Relaxed crystal structures

InAlSb2 (R3m), relaxed in r2SCAN+rVV10:
{"group": "R3m", "cell": {"a": 4.48, "c": 21.958}, "sites": [["In", "3a", 0, 0, 0], ["Al", "3a", 0, 0, 0.4989], ["Sb", "3a", 0, 0, 0.1285], ["Sb", "3a", 0, 0, 0.6199]]}

AgSbTe2 (R3m), relaxed in r2SCAN+rVV10:
{"group": "R3m", "cell": {"a": 4.331, "c": 23.235}, "sites": [["Sb", "3a", 0, 0, 0], ["Ag", "3a", 0, 0, 0.1441], ["Te", "3a", 0, 0, 0.2609], ["Te", "3a", 0, 0, 0.7514]]}

K2NaSb (F-43m), relaxed in r2SCAN+rVV10:
{"group": "F-43m", "cell": {"a": 8.031}, "sites": [["K", "4a", 0, 0, 0], ["K", "4c", 0.25, 0.25, 0.25], ["Na", "4b", 0.5, 0.5, 0.5], ["Sb", "4d", 0.75, 0.75, 0.75]]}

Cs2NaSb (R3m), relaxed in r2SCAN+rVV10:
{"group": "R3m", "cell": {"a": 5.712, "c": 18.485}, "sites": [["Sb", "3a", 0, 0, 0], ["Na", "3a", 0, 0, 0.3258], ["Cs", "3a", 0, 0, 0.5535], ["Cs", "3a", 0, 0, 0.7744]]}

InGaSb2 (R3m), relaxed in r2SCAN+rVV10:
{"group": "R3m", "cell": {"a": 4.463, "c": 21.954}, "sites": [["In", "3a", 0, 0, 0], ["Ga", "3a", 0, 0, 0.4992], ["Sb", "3a", 0, 0, 0.1284], ["Sb", "3a", 0, 0, 0.6195]]}
